Relaxed surfaces of HfY7N8 (Fm-3m)

Miller indices refer to the conventional cell with roughly a = 9.7 Å. A slab's termination, or an adsorbate's site, needn't be the most stable one. Unless it was free, the lattice is the bulk crystal's, which may come from another functional.

A (100) slab with N4Y4 beyond the crystal's formula (Hf2N20Y18), relaxed in r2SCAN:
40
Lattice="6.8409 0 0 0 6.8409 0 0 0 25.1659" pbc="T T F"
N 3.42 0 7.78
Y 1.711 1.711 7.797
Y 5.13 1.711 7.797
N 0 3.42 7.78
Y 1.711 5.13 7.797
Y 5.13 5.13 7.797
N 0 0 7.87
N 3.42 3.42 7.979
N 1.777 1.777 10.135
N 5.064 1.777 10.135
Hf 3.42 3.42 10.147
N 1.777 5.064 10.135
N 5.064 5.064 10.135
Y 0 0 10.178
Y 3.42 0 10.168
Y 0 3.42 10.168
N 3.42 3.42 12.482
N 3.42 0 12.583
Y 1.71 1.71 12.583
Y 5.131 1.71 12.583
N 0 3.42 12.583
Y 1.71 5.131 12.583
Y 5.131 5.131 12.583
N 0 0 12.684
Hf 0 0 15.019
Y 3.42 0 14.998
N 1.644 1.644 15.031
N 5.197 1.644 15.031
Y 0 3.42 14.998
Y 3.42 3.42 14.988
N 1.644 5.197 15.031
N 5.197 5.197 15.031
N 0 0 17.187
N 3.42 3.42 17.295
N 3.42 0 17.386
Y 1.709 1.709 17.369
Y 5.132 1.709 17.369
N 0 3.42 17.386
Y 1.709 5.132 17.369
Y 5.132 5.132 17.369

A (100) slab with N6Y8 beyond the crystal's formula (Hf4N38Y36), relaxed in r2SCAN:
78
Lattice="6.8409 0 0 0 13.6819 0 0 0 25.1659" pbc="T T F"
Y 1.706 1.739 7.812
Y 5.135 1.739 7.812
N 0 3.422 7.786
Y 1.706 5.105 7.816
Y 5.135 5.105 7.816
N 3.42 6.87 7.782
Y 1.77 8.471 7.784
Y 5.07 8.471 7.784
Y 1.771 12.05 7.779
Y 5.07 12.05 7.779
N 0 13.667 7.847
N 3.42 13.652 7.772
N 0 6.855 7.85
N 3.42 10.26 7.945
N 3.42 3.421 7.959
N 1.777 1.776 10.132
N 5.064 1.776 10.132
N 1.778 5.065 10.138
N 5.063 5.065 10.138
N 1.774 8.62 10.112
N 5.067 8.62 10.112
Hf 3.42 10.26 10.128
N 1.772 11.903 10.104
N 5.068 11.903 10.104
Y 3.42 0.016 10.194
Y 0 3.421 10.189
Hf 3.42 3.423 10.171
Y 0 6.846 10.182
Y 3.42 6.826 10.201
Y 0 10.261 10.233
Y 0 13.678 10.176
N 3.42 3.422 12.476
N 3.42 10.26 12.472
Y 1.71 1.71 12.583
Y 5.131 1.71 12.583
N 0 3.422 12.59
Y 1.702 5.128 12.587
Y 5.139 5.128 12.587
N 3.42 6.842 12.612
Y 1.71 8.551 12.583
Y 5.131 8.551 12.583
N 0 10.26 12.554
Y 1.718 11.975 12.579
Y 5.122 11.975 12.579
N 3.42 13.68 12.576
N 0 6.843 12.694
N 0 13.68 12.69
Y 3.42 6.841 14.933
Y 3.42 0 14.977
N 1.644 1.644 15.034
N 5.197 1.644 15.034
Y 0 3.404 14.972
Y 3.42 3.424 14.99
Hf 0 6.843 15.037
Y 0 10.277 14.965
Y 3.42 10.257 14.984
N 1.642 12.038 15.028
N 5.199 12.038 15.028
Hf 0 13.679 14.995
N 1.648 5.199 15.061
N 5.193 5.199 15.061
N 1.647 8.483 15.054
N 5.194 8.483 15.054
N 0 -0.001 17.206
N 0 6.842 17.221
N 3.42 3.436 17.319
N 3.42 10.247 17.316
Y 1.715 11.998 17.35
Y 5.126 11.998 17.35
N 3.42 -0.001 17.38
Y 1.715 1.681 17.354
Y 5.126 1.681 17.354
N 0 3.45 17.394
Y 1.65 5.052 17.387
Y 5.191 5.052 17.387
Y 1.65 8.631 17.382
Y 5.191 8.631 17.382
N 0 10.232 17.384

A (100) slab with HfN4Y3 beyond the crystal's formula (Hf3N20Y17), relaxed in r2SCAN:
40
Lattice="6.8409 0 0 0 6.8409 0 0 0 24.9745" pbc="T T F"
Y 3.42 0 7.671
N 1.63 1.63 7.703
N 5.21 1.63 7.703
Y 0 3.42 7.671
Y 3.42 3.42 7.717
N 1.63 5.21 7.703
N 5.21 5.21 7.703
Hf 0 0 7.871
N 0 0 9.949
N 3.42 0 10.025
N 0 3.42 10.025
Y 1.722 1.722 10.085
Y 5.118 1.722 10.085
N 3.42 3.42 10.094
Y 1.722 5.118 10.085
Y 5.118 5.118 10.085
Y 0 0 12.487
Y 3.42 0 12.487
N 1.782 1.782 12.487
N 5.059 1.782 12.487
Y 0 3.42 12.487
Hf 3.42 3.42 12.487
N 1.782 5.059 12.487
N 5.059 5.059 12.487
N 3.42 0 14.949
Y 1.722 1.722 14.89
Y 5.118 1.722 14.89
N 0 3.42 14.949
N 3.42 3.42 14.88
Y 1.722 5.118 14.89
Y 5.118 5.118 14.89
N 0 0 15.026
Hf 0 0 17.104
Y 3.42 0 17.303
N 1.63 1.63 17.272
N 5.21 1.63 17.272
Y 0 3.42 17.303
Y 3.42 3.42 17.257
N 1.63 5.21 17.272
N 5.21 5.21 17.272

A (100) slab with Y4 beyond the crystal's formula (Hf2N16Y18), relaxed in r2SCAN:
36
Lattice="6.8409 0 0 0 6.8409 0 0 0 24.9745" pbc="T T F"
Y 1.714 1.821 7.726
Y 5.126 1.821 7.726
N 0 3.42 7.705
Y 1.714 5.02 7.726
Y 5.126 5.02 7.726
N 3.42 3.42 7.845
N 1.778 1.777 10.022
N 5.063 1.777 10.022
N 1.778 5.064 10.022
N 5.063 5.064 10.022
Y 3.42 0 10.137
Y 0 3.42 10.129
Hf 3.42 3.42 10.12
Y 0 0 10.151
N 3.42 3.42 12.396
N 3.42 0 12.46
Y 1.71 1.71 12.487
Y 5.131 1.71 12.487
N 0 3.42 12.515
Y 1.71 5.131 12.487
Y 5.131 5.131 12.487
N 0 0 12.579
Y 3.42 0 14.846
Y 0 3.42 14.838
Y 3.42 3.42 14.824
Hf 0 0 14.855
N 1.642 1.643 14.953
N 5.199 1.643 14.953
N 1.642 5.197 14.953
N 5.199 5.197 14.953
N 0 0 17.13
Y 1.706 1.6 17.248
Y 5.135 1.6 17.248
Y 1.706 5.241 17.248
Y 5.135 5.241 17.248
N 3.42 0 17.269

A (100) slab with N4Y8 beyond the crystal's formula (Hf4N36Y36), relaxed in r2SCAN:
76
Lattice="6.8409 0 0 0 13.6819 0 0 0 25.1659" pbc="T T F"
N 3.42 0.003 7.792
Y 1.717 1.662 7.839
Y 5.124 1.662 7.839
N 0 3.438 7.787
Y 1.713 4.946 7.796
Y 5.128 4.946 7.796
Y 1.713 8.731 7.778
Y 5.128 8.731 7.778
N 0 10.242 7.764
Y 1.716 12.025 7.826
Y 5.125 12.025 7.826
N 0 0.002 7.87
N 3.42 3.423 7.943
N 3.42 10.258 7.926
N 1.777 5.058 10.105
N 5.064 5.058 10.105
N 1.78 8.623 10.087
N 5.061 8.623 10.087
N 1.78 11.907 10.134
N 5.061 11.907 10.134
Y 0 0.005 10.223
Y 3.42 0.003 10.212
N 1.777 1.774 10.151
N 5.063 1.774 10.151
Y 0 3.408 10.223
Hf 3.42 3.402 10.214
Y 0 6.833 10.222
Y 3.42 6.838 10.211
Y 0 10.274 10.196
Hf 3.42 10.28 10.19
N 3.42 3.416 12.503
N 3.42 6.842 12.542
N 3.42 10.266 12.453
N 3.42 0 12.596
Y 1.714 1.708 12.605
Y 5.127 1.708 12.605
N 0 3.419 12.624
Y 1.71 5.131 12.583
Y 5.131 5.131 12.583
Y 1.706 8.554 12.561
Y 5.135 8.554 12.561
N 0 10.262 12.57
Y 1.71 11.972 12.583
Y 5.131 11.972 12.583
N 0 6.846 12.663
N 0 13.678 12.713
Y 3.42 3.428 14.944
Y 3.42 6.854 14.943
Y 3.42 10.256 14.943
Y 0 3.424 14.955
Hf 0 6.859 14.952
N 1.643 8.487 15.015
N 5.198 8.487 15.015
Y 0 10.259 14.954
N 1.641 12.036 15.031
N 5.2 12.036 15.031
Hf 0 13.663 14.976
Y 3.42 13.669 14.97
N 1.641 1.638 15.079
N 5.2 1.638 15.079
N 1.643 5.203 15.06
N 5.197 5.203 15.06
N 0 0.004 17.24
N 0 6.838 17.223
Y 1.704 8.599 17.327
Y 5.137 8.599 17.327
N 3.42 10.26 17.296
Y 1.704 11.918 17.34
Y 5.137 11.918 17.34
N 3.42 0.019 17.402
Y 1.708 1.53 17.388
Y 5.133 1.53 17.388
Y 1.707 5.315 17.37
Y 5.134 5.315 17.37
N 3.42 6.823 17.379
N 0 10.259 17.373
